Relaxed surfaces of LiZr15ScHf4O39 (P1)

Miller indices refer to the conventional cell with roughly a = 7.4 Å, b = 7.4 Å, c = 14.4 Å, alpha = 100.9°, beta = 80.9°, gamma = 114.3°. A slab's termination, or an adsorbate's site, needn't be the most stable one. Unless it was free, the lattice is the bulk crystal's, which may come from another functional.

A (010) slab (8 Hf, 2 Li, 78 O, 2 Sc and 30 Zr atoms), relaxed in r2SCAN with the first 54 atoms held:
120
Lattice="7.3561 0 0 -2.2751 14.2559 0 0 0 29.7109" pbc="T T F"
O 5.479 0.662 11.761
Sc 0.144 0.147 12.086
O 4.609 12.32 12.12
O 6.039 4.777 12.293
Zr 5.447 2.702 12.429
O 0.069 2.197 12.659
O 1.712 12.701 12.787
O 2.038 0.607 12.932
Zr 1.988 2.866 12.915
Hf 0.566 5.865 12.869
O 0.521 8.095 12.857
O -1.462 10.271 12.955
O 2.489 6.523 13.19
Hf 4.488 6.025 13.352
O 3.881 3.985 13.495
O 3.018 10.687 13.653
Zr 2.432 8.59 13.777
O 4.429 8.071 13.918
O 1.041 4.325 14.163
Zr 4.881 11.732 14.172
O 4.772 13.91 14.229
O 5.154 1.947 14.301
O -0.942 6.497 14.268
Zr -0.998 8.742 14.251
O -0.549 12.407 14.535
Zr 1.482 11.914 14.683
O 0.887 9.836 14.838
Zr 1.582 0.174 14.989
O 2.336 2.244 15.06
O 1.381 14.001 15.318
O 5.349 10.188 15.482
Zr 5.592 0.384 15.595
Zr 4.237 3.426 15.56
O 4.175 5.664 15.552
O 2.217 7.824 15.669
O 6.146 4.079 15.885
Zr 0.783 3.555 16.045
O 0.142 1.49 16.138
O -0.673 8.173 16.335
Hf 6.09 6.133 16.47
O 0.727 5.63 16.628
Li 2.984 1.096 16.783
O 4.625 1.845 16.866
O 2.707 4.068 16.949
Zr 1.236 9.286 16.912
O 1.191 11.537 16.865
Hf 2.655 6.283 16.954
O -0.701 13.809 16.987
O 3.155 9.954 17.222
Zr 5.154 9.442 17.379
O 4.543 7.368 17.537
O 3.739 14.025 17.596
Zr 3.09 12.032 17.817
O 5.109 11.532 17.908
O 0.778 1.288 7.575
O 0.792 13.267 7.675
O 4.471 13.146 8.233
O 5.247 1.689 8.259
Li 4.189 11.422 8.55
Zr 2.471 13.91 8.466
Zr -0.971 13.991 8.634
Zr -0.037 2.522 8.898
O -0.072 4.748 8.931
O 1.955 3.314 8.997
O 5.197 6.976 8.972
Zr 3.845 2.687 9.479
O 3.208 0.696 9.559
O 2.298 7.406 9.614
O 3.793 4.802 9.748
Hf 1.755 5.271 9.781
O 0.444 1.045 10.137
O 4.276 10.521 10.108
Hf 5.737 5.425 10.159
Zr 4.345 8.241 10.16
O 2.372 12.822 10.195
O 5.726 3.211 10.287
O -1.013 9.075 10.326
O -0.625 12.993 10.653
Zr 0.903 8.46 10.789
O 0.228 6.459 10.859
O 0.857 10.579 11.028
Zr -1.204 11.061 11.113
O 3.489 2.277 11.525
O 4.793 6.857 11.512
Zr 2.77 11.26 11.533
Zr 1.295 14.234 11.521
O 1.578 4.443 11.593
O 2.78 9.034 11.638
O 0.475 3.185 18.144
O 1.625 7.698 18.211
Zr 0.427 0.968 18.276
O 5.798 5.286 18.294
O -0.262 9.931 18.303
Zr -0.297 12.264 18.308
O 2.412 1.591 18.582
Sc 4.54 1.125 18.858
O 3.002 5.702 18.947
Zr 2.369 3.686 19.04
O 1.624 13.276 18.991
O 4.242 3.096 19.525
O 4.858 8.976 19.506
O -1.383 13.622 19.545
O 6.365 1.694 19.58
O 2.759 11.016 19.637
Zr 6.258 3.876 19.668
Hf 4.868 6.705 19.665
Hf 1.455 6.879 20.037
O -0.571 7.389 20.053
O 0.941 4.768 20.194
O -0.07 11.564 20.346
Zr -0.628 9.516 20.367
O 5.403 5.189 20.836
O 1.266 8.848 20.82
O 3.303 7.403 20.886
Zr 3.296 9.561 20.955
Zr 1.98 12.369 21.083
Zr -1.796 12.526 21.211
O 3.69 13.292 21.354
O 5.278 10.428 21.577
O 2.46 10.864 22.209

A (011) slab (8 Hf, 2 Li, 78 O, 2 Sc and 30 Zr atoms), relaxed in r2SCAN with the first 46 atoms held:
120
Lattice="7.3561 0 0 2.0319 16.6176 0 0 0 27.3753" pbc="T T F"
Zr 2.432 12.577 11.643
Li 6.033 3.359 11.653
O 6.039 8.491 11.83
Hf 7.922 9.718 11.916
O 2.489 10.45 11.943
O 4.429 12.16 11.981
Zr 6.358 12.909 12.015
O 8.243 14.146 12.109
O 3.485 5.834 12.151
Hf 4.488 10.06 12.293
O 4.623 2.032 12.465
O 5.349 14.729 12.555
Zr 5.447 6.648 12.795
O 1.707 2.476 12.934
O 6.415 10.863 12.939
Zr 3.508 3.794 13.047
O 5.479 4.512 13.01
O 7.425 6.28 13.209
Zr 1.988 6.994 13.172
O 3.881 8.253 13.249
O 8.547 16.522 13.272
Sc 7.5 4.173 13.516
O 8.397 8.834 13.723
O 2.217 12.643 13.683
Zr 1.058 0.743 13.943
O 2.038 4.936 14.103
O 3.077 0.323 14.229
O 6.683 13.232 14.15
Zr 8.593 14.484 14.228
O 3.155 15.22 14.241
Zr 5 1.082 14.286
O 6.884 2.282 14.389
O 4.175 10.621 14.451
Zr 5.154 14.815 14.592
O 3.987 2.9 14.845
O 5.154 6.715 14.811
Hf 6.09 11.421 15.1
O 7.078 15.654 15.227
O 2.336 7.294 15.386
Zr 4.237 8.578 15.364
O 6.146 9.306 15.396
O 8.083 11.026 15.448
Hf 2.655 11.755 15.482
O 4.543 12.983 15.575
O 7.047 4.589 15.674
Zr 8.139 8.892 15.755
O 4.244 12.671 7.548
O 5.227 9.088 7.881
O 8.154 13.099 7.951
Zr 6.036 13.477 8.24
O 2.269 9.723 8.313
Zr 4.244 10.657 8.431
O 6.234 11.51 8.591
Zr 2.746 14.018 8.635
O 4.592 15.041 8.574
O 7.292 7.009 8.765
Zr 8.235 11.177 8.945
O 0.75 3.233 9.024
O 8.964 15.584 9.029
Hf 1.747 7.823 9.347
O 3.795 7.319 9.39
O 1.936 5.703 9.504
O 2.678 12.093 9.531
Zr 7.338 4.925 9.614
Hf 5.718 8.14 9.612
O 5.289 3.799 9.651
O 7.57 9.378 9.833
O 2.754 1.044 9.938
Zr 3.854 5.307 10.14
O 6.06 13.767 10.177
O 4.639 9.927 10.259
Zr 4.563 1.853 10.44
O 5.712 6.179 10.622
Zr 4.897 15.644 10.623
Zr 1.236 2.247 10.724
O 3.08 14.39 10.706
O 6.799 16.415 10.719
O 6.649 1.528 10.754
O 3.133 3.475 10.945
O 7.869 11.724 10.969
Zr 8.824 15.964 11.014
O 1.611 7.894 11.323
O 7.679 4.127 11.42
O 0.771 0.664 15.963
O 8.954 13.579 16.057
Zr 1.616 5.467 16.325
O 5.316 1.361 16.376
O 2.706 9.764 16.397
Zr 7.178 2.573 16.584
O 1.751 3.374 16.62
Zr 5.566 5.796 16.738
O 7.442 7.08 16.668
O 4.858 15.315 16.722
Zr 3.76 2.796 16.827
O 3.654 4.977 16.963
O 5.899 11.511 17.117
O 4.492 7.698 17.155
Zr 6.709 16.153 17.282
O 2.996 12.102 17.549
O 7.85 9.403 17.804
Hf 4.851 13.322 17.786
Zr 3.254 16.575 17.772
O 3.273 0.975 17.934
O 6.778 14.132 17.947
O 8.628 15.768 17.916
Hf 8.831 13.64 18.046
O 0.38 1.651 18.298
O 1.457 5.769 18.354
Zr 2.341 10.26 18.445
O 3.292 14.481 18.604
Li 3.103 5.235 18.748
O 5.893 6.342 18.747
Zr 7.728 7.496 18.728
O 4.302 9.998 18.88
Zr 6.305 10.78 18.949
Sc 4.539 8.036 19.088
O 8.303 11.738 19.062
O 2.341 8.29 19.312
O 5.374 12.402 19.494
O 6.383 8.763 19.785

A (100) slab (8 Hf, 2 Li, 78 O, 2 Sc and 30 Zr atoms), relaxed in r2SCAN with the first 49 atoms held:
120
Lattice="7.4467 0 0 -2.7282 14.1762 0 0 0 28.8916" pbc="T T F"
O 3.579 0.24 11.809
O 5.82 7.202 11.82
O -0.362 9.904 11.837
Zr 6.094 4.983 12.092
Zr 2.079 4.791 12.288
Zr 0.452 7.974 12.314
Zr 3.862 7.738 12.557
O 2.957 2.845 12.748
O 2.153 9.037 12.749
O 4.121 5.517 12.823
Li 4.726 1.72 12.906
O -0.976 12.562 12.853
O 6.558 1.476 13.144
O 0.364 5.941 13.102
O 4.642 9.532 13.234
O 2.635 12.985 13.151
Hf 2.941 10.808 13.427
Hf -1.097 10.585 13.645
Zr 4.704 13.764 13.673
Zr 0.673 13.498 13.904
O 1.702 0.63 14.029
O -0.304 8.67 14.109
O 5.98 4.202 14.184
O 0.974 11.296 14.169
O 4.223 1.133 14.539
O 3.441 7.293 14.518
O 4.6 11.751 14.458
Zr 2.495 2.424 14.707
Sc 5.96 2.203 15.033
Zr 4.266 5.352 14.993
Zr 0.202 5.158 15.15
O 0.572 3.023 15.389
O 5.95 6.464 15.382
O 6.767 0.284 15.487
O 2.831 9.999 15.528
O 4.052 3.41 15.786
O -0.999 10.437 15.822
O 1 6.94 15.864
O 0.267 13.07 15.86
Zr -0.708 8.227 16.089
Zr 2.7 7.986 16.322
Hf 1.078 11.152 16.336
Hf 4.487 10.938 16.552
O 2.783 12.227 16.733
O 2.344 1.59 16.813
O 3.46 6.023 16.791
O 4.776 8.744 16.83
O 0.97 9.174 17.118
O 6.007 2.053 17.152
O 1.521 3.898 7.48
O -1.038 6.414 7.8
Sc 1.512 1.835 8.475
Zr -0.131 4.779 8.463
Zr 3.027 4.661 8.597
O 3.806 6.619 8.637
O 3.445 2.602 8.692
O -0.96 14.083 8.684
O -1.64 9.392 8.91
O -0.234 2.778 9.099
O 1.413 5.836 9.132
O 2.013 9.709 9.146
O 3.31 12.338 9.18
Zr 5.676 7.374 9.442
Zr 2.269 7.731 9.582
Hf 4.053 10.623 9.706
Hf -0.017 10.299 9.916
O 6.139 5.337 10.072
O -1.632 11.597 10.079
O 5.381 0.973 10.209
O 0.262 8.094 10.167
O 0.805 12.158 10.368
O 1.649 1.601 10.537
O 3.045 4.273 10.525
O 3.958 8.484 10.481
Zr -0.875 13.484 10.561
Zr 3.692 2.183 10.702
Zr 2.576 13.169 10.839
Zr 7.037 1.917 11.079
O 4.659 13.937 11.443
O 5.323 3.144 11.542
O 2.186 6.844 11.53
O 3.374 11.194 11.486
O 0.384 3.794 11.771
O -0.074 4.726 17.201
O -2.174 12.675 17.28
Zr 3.551 14.01 17.358
Zr 0.599 2.772 17.607
Zr -0.481 13.778 17.606
Zr 4.072 2.524 17.832
O 4.283 0.338 18.089
O -0.824 7.418 18.144
O 0.311 11.791 18.174
O 0.551 0.752 18.405
O 4.77 4.354 18.418
O 2.807 7.807 18.46
O 3.963 10.463 18.501
O 2.31 3.602 18.578
Zr 3.108 5.652 18.716
Zr -0.923 5.433 18.898
Zr 0.862 8.309 19.086
Zr 4.829 8.548 19.106
O 3.42 13.08 19.378
O -0.324 3.529 19.479
O 1.049 6.245 19.549
O -0.847 9.51 19.613
O 4.74 6.488 19.681
O -0.32 13.669 19.836
O 1.543 9.951 20.047
O 4.306 2.077 20.107
Hf -0.104 11.389 20.074
Zr 1.802 14.1 20.199
Hf 3.365 11.041 20.297
Zr -2.383 14.043 20.384
Li 2.318 2.574 20.459
O 4.109 9.294 20.79
O -2.088 11.935 20.781
Zr 6.297 2.349 20.916
O 1.566 12.196 21.015
O 0.792 1.656 21.171
O 5.934 0.419 21.6
